Relaxed structures from a DFT study of interstitial H near the interface of amorphous ZrO2 on amorphous Al2O3

They can include metastable forms and reference structures, such as a clean host or a free molecule. Learned potentials proposed many of the starting structures, and made any amorphous part.

A periodic cell (Al52HO158Zr40, charge +1), relaxed in r2SCAN:
251
Lattice="11 0 0 0 11 0 0 0 23.5601" pbc="T T T"
O 0.668 4.499 0.129
Al 3.265 7.117 0.07
Zr 10.988 6.546 0.152
Zr 4.584 2.242 0.417
Zr 1.077 9.454 0.355
O 9.569 3.09 0.51
O 3.703 5.394 0.544
O 7.023 7.216 0.52
O 2.28 0.138 0.556
Zr 8.088 1.786 0.801
O 10.046 8.271 1.03
Zr 7.994 8.876 1.044
Zr 4.445 9.972 1.036
O 1.597 7.545 1.299
O 4.337 7.756 1.416
O 8.548 10.92 1.407
O 0.811 1.925 1.646
O 7.415 4.962 1.585
O 6.277 9.787 1.741
Zr 5.345 5.776 1.86
O 4.316 1.051 1.985
O 4.974 3.651 2.005
Zr 10.979 3.784 2.141
O 10.194 5.847 2.107
O 0.721 9.819 2.362
O 6.945 1.612 2.591
Zr 2.049 0.579 2.744
O 3.302 9.848 2.72
O 1.611 4.286 3.048
Zr 10.648 8.045 3.019
O 8.494 8.929 3.102
Zr 2.973 7.905 3.26
Zr 8.293 5.347 3.381
O 3.938 6.119 3.369
O 6.646 6.699 3.37
Zr 7.437 10.771 3.392
Zr 5.171 2.362 3.581
O 9.486 3.592 3.569
O 1.25 7.041 3.937
O 3.292 1.557 4.113
O 9.056 0.723 4.188
O 6.943 3.919 4.198
O 0.951 0.76 4.436
O 9.411 6.962 4.38
O 6.067 9.591 4.426
Zr 2.66 4.956 4.569
O 4.401 3.877 4.704
Zr 7.477 7.952 4.87
O 10.923 8.968 4.92
Zr 8.358 2.495 5.011
O 6.475 1.473 5.195
O 3.461 8.36 5.183
Zr 10.4 10.818 5.508
O 1.792 3.402 5.661
O 7.57 5.975 5.67
O 8.492 9.654 5.679
Zr 2.324 1.415 5.946
Zr 5.868 4.747 5.935
Zr 10.948 7.164 6.016
Zr 4.813 9.529 6.087
O 1.641 5.905 6.154
O 10.02 1.94 6.271
O 10.238 5.183 6.294
O 4.13 0.489 6.383
O 4.213 5.912 6.392
O 6.501 8.331 6.639
O 7.706 3.485 6.705
O 1.293 10.849 6.719
O 4.929 3.346 7.218
Zr 0.771 4.166 7.243
O 1.137 8.12 7.4
Zr 5.852 1.523 7.457
Zr 8.529 5.271 7.51
Zr 2.965 6.963 7.515
O 9.405 7.361 7.628
Zr 7.854 9.666 7.623
O 9.971 10.44 7.581
O 7.841 0.807 7.735
O 1.572 2.315 7.929
O 6.467 5.44 7.939
O 3.781 8.793 7.871
O 5.872 10.408 7.853
Zr 9.632 1.585 8.259
O 10.051 3.738 8.424
Zr 0.827 9.905 8.423
O 1.478 5.639 8.582
O 4.322 1.187 9.049
Zr 5.189 4.377 9.015
O 6.368 2.656 9.215
O 3.924 6.28 9.441
Zr 4.411 10.079 9.398
O 8.676 5.626 9.54
O 2.356 10.703 9.487
O 0.008 0.652 9.566
O 3.294 3.717 9.612
O 8.491 9.28 9.557
Zr 2.298 1.797 9.788
Zr 9.6 7.448 9.864
O 5.829 8.493 9.967
O 9.022 2.167 10.136
O 0.43 8.537 10.109
Zr 2.215 5.242 10.384
O 1.016 3.593 10.609
Zr 9.616 4.066 10.604
O 5.858 10.915 10.744
Zr 5.605 1.896 10.949
O 3.349 8.923 11
O 5.49 4.174 11.083
O 10.777 5.96 11.07
Zr 4.759 7.396 11.207
Zr 7.348 9.561 11.341
Zr 10.18 0.907 11.476
O 3.688 1.729 11.473
O 8.578 7.72 11.519
O 1.303 1.368 11.784
O 8.222 0.36 11.896
Zr 1.457 8.944 11.865
O 3.074 6.264 12.014
O 8.238 4.397 12.064
O 6.369 6.573 12.23
O 10.256 2.81 12.264
Al 6.552 4.803 12.276
H 4.904 9.759 12.264
O 10.894 10.097 12.334
Al 0.975 3.144 12.367
O 5.461 9.015 12.524
Al 10.81 6.161 12.848
Al 2.755 1.205 12.917
O 6.421 2.093 12.851
Al 7.8 7.301 13.145
O 1.009 7.447 13.14
O 0.86 4.773 13.19
O 7.79 9.088 13.33
O 2.089 10.431 13.428
Al 8.061 1.316 13.486
O 2.252 2.837 13.595
O 9.19 6.165 13.671
O 4.237 0.568 13.768
O 9.812 0.79 13.813
Al 2.705 6.573 13.8
O 6.628 4.609 14.037
Al 0.255 10.701 14.111
Al 8.401 4.516 14.198
O 3.416 8.182 14.18
Al 5.595 1.506 14.329
O 8.595 2.788 14.441
O 4.389 5.865 14.498
Al 3.593 9.984 14.477
O 6.982 0.412 14.644
Al 6.92 9.608 14.8
Al 1.53 4.057 14.861
O 6.802 7.351 14.877
O 0.815 1.179 15.116
Al 10.181 2.124 15.084
Al 4.896 7.545 15.117
Al 5.366 4.601 15.257
O 1.978 5.791 15.267
O 10.791 3.846 15.436
O 5.198 9.44 15.362
O 10.739 9.64 15.408
O 5.188 2.787 15.511
O 8.395 5.184 15.97
O 8.144 9.184 16.015
O 3.074 10.808 15.963
Al 8.152 7.349 16.147
O 2.355 3.169 16.195
Al 2.153 1.322 16.25
O 9.926 7.08 16.385
O 9.58 1.227 16.491
Al 10.198 5.188 16.607
Al 9.264 10.429 16.613
Al 0.008 8.454 16.692
O 4.297 7.295 16.783
O 5.781 4.859 17.025
Al 2.235 6.246 16.999
Al 4.303 10.33 17.226
Al 5.468 2.414 17.305
O 1.588 7.916 17.334
O 5.283 0.736 17.484
O 7.207 2.86 17.526
Al 7.58 4.672 17.503
O 0.675 5.498 17.525
O 7.286 7.089 17.683
Al 8.48 1.687 17.762
O 10.33 9.698 17.834
O 8.001 0.014 17.87
O 2.434 1.521 17.955
Al 2.49 3.368 17.986
Al 5.547 7.597 17.973
O 9.536 4.373 18.109
O 3.135 5.166 18.096
O 5.491 9.324 18.17
O 2.925 10.064 18.404
O 4.356 3.147 18.576
Al 4.848 4.959 18.629
Al 2.079 8.647 18.881
Al 6.831 10.236 18.884
O 1.1 3.53 19.13
Al 0.094 5.037 19.207
O 9.097 2.065 19.338
O 7.548 5.096 19.254
O 5.248 6.57 19.347
Al 10.641 10.366 19.443
Al 2.618 0.493 19.472
Al 7.945 6.938 19.461
O 9.678 6.848 19.65
O 7.594 8.827 19.676
O 0.796 0.623 19.759
Al 8.756 3.835 19.781
O 0.636 8.975 19.855
O 1.07 6.227 20.162
O 3.002 7.905 20.158
O 6.634 0.408 20.28
Al 0.92 2.302 20.39
O 5.28 4.42 20.448
O 2.678 1.996 20.481
Al 3.911 3.203 20.587
Al 10.951 7.536 20.597
O 9.383 10.769 20.577
Al 8.201 1.265 20.71
O 10.2 4.24 20.738
O 3.683 10.623 20.768
Al 2.638 6.299 20.999
O 7.774 3.03 21.056
Al 5.654 6.068 21.171
O 7.205 6.945 21.177
O 2.918 4.519 21.344
Al 5.214 0.274 21.447
Al 7.183 8.688 21.387
Al 3.906 8.864 21.382
O 4.999 2.213 21.601
O 5.6 9.352 21.701
Al 6.314 3.452 21.84
O 4.269 6.943 21.936
O 0.373 2.399 22.095
O 0.013 8.057 22.298
Al 9.458 10.611 22.327
O 8.395 0.996 22.487
Al 10.282 3.846 22.541
O 6.311 5.058 22.595
O 8.335 9.27 22.59
O 1.904 6.349 22.664
O 9.354 5.496 22.937
O 3.058 8.908 23.044
Al 2.436 4.537 23.113
O 0.001 10.946 23.067
O 5.059 0.343 23.226
O 2.701 2.765 23.433
Al 1.214 1.518 23.473
O 6.529 2.698 23.504
Al 7.688 5.686 23.507

A periodic cell (Al52HO158Zr40, charge -1), relaxed in r2SCAN:
251
Lattice="11 0 0 0 11 0 0 0 23.5601" pbc="T T T"
O 0.701 4.497 0.136
Al 3.277 7.124 0.077
Zr 0.017 6.546 0.163
Zr 4.62 2.242 0.431
Zr 1.102 9.45 0.384
O 9.597 3.086 0.513
O 3.721 5.393 0.538
O 7.095 7.238 0.519
O 2.299 0.137 0.576
Zr 8.117 1.777 0.825
O 10.097 8.276 1.049
Zr 4.475 9.973 1.048
Zr 8.035 8.909 1.071
O 1.675 7.531 1.249
O 4.375 7.758 1.407
O 8.609 10.927 1.406
O 7.423 4.956 1.606
O 0.837 1.933 1.66
O 6.311 9.815 1.752
Zr 5.332 5.772 1.887
O 4.334 1.051 1.993
O 4.987 3.651 2.006
O 10.213 5.853 2.106
Zr 10.989 3.8 2.168
O 0.766 9.77 2.397
O 6.939 1.592 2.558
O 3.331 9.856 2.718
Zr 2.071 0.586 2.767
O 1.599 4.312 3.078
Zr 10.615 8.023 3.069
O 8.491 8.922 3.115
Zr 2.938 7.908 3.234
Zr 8.252 5.307 3.431
O 3.909 6.12 3.36
O 6.623 6.677 3.375
Zr 7.41 10.776 3.473
Zr 5.17 2.367 3.601
O 9.477 3.58 3.579
O 1.223 7.027 3.888
O 3.25 1.636 4.083
O 9.081 0.721 4.183
O 6.917 3.884 4.231
O 9.364 6.925 4.398
O 6.026 9.519 4.417
O 0.971 0.714 4.469
Zr 2.642 4.992 4.626
O 4.387 3.899 4.707
Zr 7.44 7.92 4.881
Zr 8.34 2.475 5.037
O 10.877 8.938 4.974
O 6.505 1.372 5.081
O 3.363 8.337 5.145
Zr 10.389 10.817 5.534
O 8.429 9.67 5.632
O 1.788 3.399 5.651
O 7.497 5.931 5.702
Zr 2.329 1.399 5.978
Zr 5.784 4.728 6.03
Zr 10.856 7.142 6.095
Zr 4.746 9.437 6.069
O 4.117 0.4 6.176
O 1.566 5.924 6.174
O 10.022 1.945 6.289
O 10.163 5.162 6.297
O 4.126 5.901 6.442
O 6.474 8.249 6.631
O 7.702 3.428 6.728
O 1.277 10.857 6.783
O 4.833 3.232 7.213
Zr 0.714 4.124 7.223
Zr 5.73 1.388 7.502
O 1.073 8.08 7.476
O 7.759 0.798 7.648
Zr 8.462 5.237 7.554
O 9.335 7.328 7.624
Zr 7.769 9.681 7.585
O 9.9 10.448 7.578
Zr 2.859 6.902 7.685
O 5.769 10.309 7.726
O 1.551 2.328 7.917
O 6.394 5.258 8.009
O 3.749 8.735 7.963
Zr 9.514 1.621 8.266
O 9.979 3.751 8.43
Zr 0.719 9.872 8.464
O 1.554 5.436 8.552
O 3.927 0.971 8.738
Zr 5.087 4.156 9.117
O 6.164 2.421 9.234
O 10.973 0.747 9.526
O 4.09 6.048 9.468
O 8.338 9.291 9.486
Zr 4.332 10.04 9.496
O 8.58 5.617 9.581
Zr 2.287 1.747 9.746
O 2.184 10.429 9.81
O 3.184 3.62 9.858
Zr 9.407 7.509 9.937
O 6.108 0.031 10.039
O 8.919 2.214 10.139
O 0.032 8.745 10.069
O 5.758 8.533 10.208
O 2.267 7.42 10.296
Zr 2.095 5.361 10.514
O 0.758 3.781 10.643
Zr 9.594 4.102 10.636
O 5.614 3.934 11.126
O 10.626 6.121 11.117
Zr 4.475 7.267 11.103
Zr 5.819 1.681 11.184
Zr 7.168 9.719 11.264
O 3.85 1.387 11.386
O 3.672 9.14 11.435
Zr 10.181 0.886 11.468
O 8.409 7.908 11.607
Zr 1.568 8.985 11.567
O 1.357 1.491 11.708
O 8.189 0.466 11.937
O 8.259 4.479 12.182
O 3.243 5.935 12.227
O 6.171 6.531 12.212
O 10.202 2.735 12.297
Al 0.905 3.201 12.349
Al 6.513 4.774 12.322
O 10.956 10.16 12.305
H 5.869 10.921 12.26
Al 2.8 1.246 12.865
Al 10.788 6.316 12.882
O 6.511 2.237 13.046
O 1.147 7.496 13.043
Al 7.556 7.348 13.128
O 0.7 4.812 13.209
O 7.032 9.081 13.249
O 2.138 10.494 13.375
O 2.263 2.935 13.5
Al 8.114 1.397 13.569
O 9.126 6.349 13.706
Al 2.758 6.626 13.821
O 9.807 0.756 13.893
O 4.184 0.762 13.961
O 6.649 4.682 14.094
O 3.581 8.217 14.138
Al 0.334 10.707 14.061
Al 8.428 4.593 14.159
Al 5.632 1.586 14.447
Al 3.585 10.049 14.434
O 8.684 2.869 14.501
O 4.386 5.894 14.688
O 7.039 0.512 14.776
Al 1.557 4.095 14.824
Al 6.87 9.743 14.867
O 6.775 7.305 14.952
O 0.878 1.224 15.061
Al 10.249 2.145 15.105
Al 4.929 7.564 15.194
Al 5.424 4.666 15.339
O 1.956 5.845 15.255
O 5.192 9.528 15.449
O 10.83 9.664 15.4
O 10.868 3.851 15.5
O 5.241 2.878 15.605
O 8.231 9.197 15.861
O 8.452 5.229 15.991
O 3.011 10.728 15.979
Al 8.21 7.328 16.098
Al 2.22 1.325 16.203
O 2.414 3.19 16.154
O 9.992 7.1 16.393
O 9.668 1.243 16.525
Al 9.337 10.442 16.544
Al 10.257 5.2 16.613
Al 0.068 8.474 16.683
O 4.321 7.4 16.863
Al 2.266 6.259 16.993
O 5.87 4.934 17.091
Al 4.348 10.288 17.167
Al 5.504 2.42 17.346
O 1.632 7.927 17.342
O 5.259 0.751 17.411
Al 7.652 4.675 17.519
O 0.724 5.511 17.548
O 7.248 2.864 17.561
O 7.372 7.172 17.695
O 8.03 0 17.819
Al 8.523 1.677 17.76
O 10.354 9.707 17.82
O 2.473 1.54 17.923
Al 2.526 3.381 17.95
Al 5.624 7.634 18.007
O 9.587 4.374 18.117
O 3.195 5.178 18.066
O 5.565 9.362 18.202
O 2.994 10.066 18.41
O 4.398 3.167 18.598
Al 4.899 4.99 18.645
Al 2.139 8.657 18.88
Al 6.919 10.231 18.907
O 1.155 3.54 19.131
Al 0.143 5.047 19.218
O 9.132 2.065 19.339
O 7.617 5.122 19.264
Al 2.674 0.505 19.44
O 5.304 6.596 19.37
Al 10.686 10.376 19.428
Al 8.014 6.957 19.464
O 0.847 0.632 19.738
O 9.744 6.845 19.663
O 7.685 8.845 19.713
Al 8.807 3.843 19.786
O 0.682 8.985 19.843
O 1.13 6.236 20.16
O 3.046 7.915 20.168
O 6.687 0.425 20.271
Al 0.977 2.305 20.387
O 2.731 1.996 20.468
O 5.332 4.438 20.455
Al 3.963 3.208 20.571
Al 0.015 7.546 20.602
O 9.441 10.789 20.579
Al 8.247 1.281 20.72
O 10.251 4.241 20.745
O 3.731 10.634 20.767
Al 2.692 6.303 21.004
O 7.82 3.046 21.061
Al 5.708 6.082 21.186
O 7.258 6.953 21.178
O 2.967 4.516 21.338
Al 5.258 0.285 21.445
Al 7.238 8.687 21.414
Al 3.949 8.879 21.388
O 5.051 2.218 21.586
O 5.651 9.36 21.694
Al 6.358 3.461 21.851
O 4.31 6.946 21.943
O 0.418 2.397 22.094
O 0.05 8.059 22.304
Al 9.499 10.625 22.333
O 8.427 1.003 22.489
Al 10.319 3.843 22.554
O 6.36 5.069 22.605
O 1.932 6.338 22.648
O 8.387 9.283 22.601
O 9.385 5.49 22.946
O 3.094 8.919 23.038
Al 2.465 4.534 23.108
O 0.038 10.95 23.077
O 5.082 0.345 23.224
O 2.736 2.761 23.431
Al 1.243 1.519 23.491
O 6.56 2.698 23.503
Al 7.725 5.688 23.544

A periodic cell (Al52HO158Zr40, charge -1), relaxed in r2SCAN:
251
Lattice="11 0 0 0 11 0 0 0 23.5601" pbc="T T T"
Al 3.314 7.108 0.027
O 0.727 4.481 0.124
Zr 0.049 6.531 0.152
Zr 4.634 2.269 0.417
Zr 1.127 9.433 0.36
O 9.633 3.071 0.492
O 3.75 5.377 0.511
O 2.322 0.124 0.558
O 7.117 7.214 0.55
Zr 8.13 1.791 0.801
Zr 8.056 8.891 1.046
Zr 4.482 9.971 0.983
O 10.111 8.262 1.056
O 1.698 7.523 1.231
O 4.393 7.747 1.374
O 8.59 10.937 1.425
O 7.46 4.941 1.6
O 0.868 1.917 1.654
O 6.311 9.792 1.723
Zr 5.36 5.779 1.868
O 4.329 1.089 1.985
O 5.011 3.675 2.003
O 10.246 5.836 2.112
Zr 0.001 3.78 2.158
O 0.807 9.753 2.394
O 6.953 1.624 2.574
O 3.371 9.86 2.667
Zr 2.095 0.568 2.759
O 1.611 4.285 3.086
Zr 10.658 8.007 3.067
O 8.492 8.931 3.115
Zr 2.981 7.92 3.197
Zr 8.276 5.315 3.414
O 3.937 6.132 3.356
O 6.649 6.679 3.372
Zr 7.395 10.777 3.389
Zr 5.165 2.386 3.598
O 9.479 3.557 3.567
O 1.288 7.009 3.863
O 3.299 1.558 4.136
O 6.933 3.92 4.236
O 9.017 0.675 4.262
O 9.384 6.933 4.398
O 0.966 0.724 4.458
O 6.077 9.593 4.474
Zr 2.624 5.034 4.615
O 4.371 3.918 4.695
Zr 7.445 7.948 4.886
Zr 8.327 2.478 5.048
O 10.942 8.932 4.959
O 6.437 1.459 5.146
O 3.44 8.432 5.099
Zr 10.41 10.796 5.542
O 1.797 3.411 5.661
O 7.48 5.985 5.733
O 8.54 9.542 5.719
Zr 2.314 1.415 5.982
Zr 5.771 4.763 6.001
Zr 10.831 7.155 6.121
O 1.538 5.942 6.182
Zr 4.746 9.46 6.16
O 10.037 1.973 6.289
O 10.142 5.169 6.307
O 4.113 0.433 6.36
O 4.105 5.931 6.441
O 7.663 3.444 6.73
O 6.463 8.326 6.67
O 1.28 10.861 6.782
O 4.806 3.262 7.21
Zr 0.699 4.111 7.223
Zr 5.748 1.44 7.467
O 1.062 8.096 7.489
O 7.782 0.812 7.603
Zr 8.442 5.232 7.556
Zr 7.795 9.699 7.609
O 9.922 10.474 7.608
Zr 2.829 6.909 7.723
O 9.345 7.318 7.677
O 5.809 10.381 7.949
O 1.562 2.325 7.957
O 6.369 5.288 7.989
O 3.738 8.754 7.969
Zr 9.547 1.616 8.271
O 9.955 3.742 8.434
Zr 0.737 9.892 8.49
O 1.546 5.405 8.55
O 4.005 1.052 9.014
Zr 5.053 4.205 9.059
O 6.164 2.435 9.242
O 4.077 6.052 9.433
O 8.373 9.334 9.526
O 10.995 0.761 9.561
O 8.532 5.602 9.578
Zr 4.317 10.053 9.568
O 2.189 10.456 9.838
Zr 2.212 1.771 9.859
O 3.179 3.625 9.894
Zr 9.44 7.469 9.921
O 8.892 2.169 10.128
O 0.029 8.755 10.065
O 2.251 7.408 10.24
O 5.794 8.501 10.174
Zr 2.063 5.363 10.527
O 0.705 3.783 10.641
Zr 9.519 4.072 10.628
O 5.845 10.97 10.688
Zr 5.506 1.888 11.147
O 5.573 4.046 11.105
O 10.608 6.138 11.078
Zr 4.492 7.258 11.081
Zr 7.27 9.632 11.25
O 3.672 9.089 11.418
Zr 10.134 0.876 11.51
O 3.645 1.51 11.629
O 8.422 7.843 11.599
Zr 1.563 8.981 11.585
O 1.2 1.523 11.811
O 8.184 0.353 12.011
O 8.206 4.497 12.173
O 3.233 5.922 12.197
O 6.146 6.565 12.242
O 10.073 2.759 12.286
Al 6.479 4.829 12.338
O 10.959 10.136 12.313
Al 0.743 3.295 12.37
Al 10.712 6.389 12.861
O 6.332 2.026 12.992
O 1.133 7.51 12.999
Al 2.559 1.392 13.071
O 0.508 4.885 13.222
Al 7.548 7.338 13.154
O 7.021 9.083 13.222
O 2.187 10.459 13.346
O 2.121 3.156 13.436
H 4.918 10.596 13.514
Al 8.042 1.329 13.611
O 9.075 6.368 13.708
Al 2.8 6.564 13.813
O 9.807 0.731 13.902
O 6.616 4.574 14.083
O 3.655 8.11 14.113
Al 0.365 10.673 14.056
Al 8.407 4.551 14.17
Al 3.656 9.916 14.326
O 3.705 1.445 14.434
Al 5.454 1.475 14.465
O 8.645 2.812 14.49
O 4.398 5.776 14.703
O 6.956 0.469 14.814
Al 1.501 4.161 14.83
O 0.997 1.231 14.901
O 6.801 7.233 14.918
Al 6.844 9.694 14.882
Al 10.274 2.114 15.078
O 1.94 5.889 15.233
Al 4.955 7.452 15.223
Al 5.429 4.537 15.382
O 10.868 9.641 15.397
O 10.837 3.823 15.495
O 5.3 9.298 15.641
O 5.405 2.763 15.74
O 8.262 9.17 15.819
Al 2.537 1.361 15.919
O 3.153 10.584 15.903
O 8.464 5.188 15.985
O 2.429 3.277 16.093
Al 8.225 7.303 16.079
O 10.005 7.069 16.379
O 9.759 1.21 16.518
Al 9.362 10.406 16.541
Al 10.281 5.193 16.61
Al 0.097 8.435 16.675
O 4.243 7.239 16.873
Al 2.374 6.248 16.987
O 5.909 4.93 17.097
Al 4.373 10.162 17.165
O 1.642 7.888 17.355
Al 5.617 2.268 17.45
Al 7.673 4.665 17.531
O 0.783 5.482 17.51
O 5.427 0.563 17.631
O 7.33 2.838 17.646
O 2.666 1.512 17.732
O 7.359 7.164 17.664
O 8.082 0.004 17.807
Al 8.637 1.669 17.773
O 10.366 9.649 17.811
Al 2.551 3.335 17.871
Al 5.59 7.546 17.988
O 9.633 4.386 18.128
O 3.225 5.093 18.093
O 5.478 9.234 18.293
O 2.975 10.034 18.362
O 4.505 3.101 18.62
Al 4.94 4.919 18.644
Al 6.792 10.316 18.795
Al 2.135 8.64 18.875
O 1.174 3.467 19.059
Al 0.219 4.99 19.17
Al 2.718 0.512 19.308
O 7.653 5.144 19.268
O 9.224 2.065 19.361
O 5.3 6.533 19.366
Al 8.01 7.024 19.437
Al 10.708 10.356 19.396
O 0.885 0.627 19.602
O 9.722 6.935 19.671
O 7.642 8.923 19.651
Al 8.843 3.858 19.785
O 0.71 8.99 19.868
O 1.135 6.223 20.132
O 3.064 7.899 20.149
O 6.704 0.444 20.272
Al 0.992 2.258 20.335
O 2.755 1.975 20.38
Al 3.984 3.185 20.54
O 5.363 4.416 20.475
Al 0.025 7.543 20.596
O 9.495 10.793 20.577
Al 8.28 1.272 20.703
O 10.302 4.249 20.732
O 3.765 10.635 20.709
O 7.851 3.041 21.049
Al 2.711 6.285 20.965
Al 5.738 6.085 21.163
O 7.25 7.014 21.15
O 2.975 4.494 21.305
Al 7.239 8.755 21.348
Al 3.968 8.89 21.342
Al 5.268 0.3 21.429
O 5.053 2.221 21.597
O 5.652 9.382 21.738
Al 6.377 3.468 21.822
O 4.33 6.935 21.925
O 0.449 2.366 22.056
O 0.083 8.053 22.312
Al 9.523 10.619 22.318
O 8.452 0.999 22.485
Al 10.359 3.828 22.526
O 6.41 5.08 22.584
O 1.954 6.321 22.621
O 8.394 9.287 22.587
O 9.418 5.482 22.941
O 3.106 8.914 23.006
Al 2.485 4.523 23.075
O 0.048 10.941 23.094
O 5.099 0.376 23.22
O 2.747 2.751 23.41
Al 1.264 1.506 23.475
O 6.582 2.715 23.492
Al 7.76 5.679 23.537
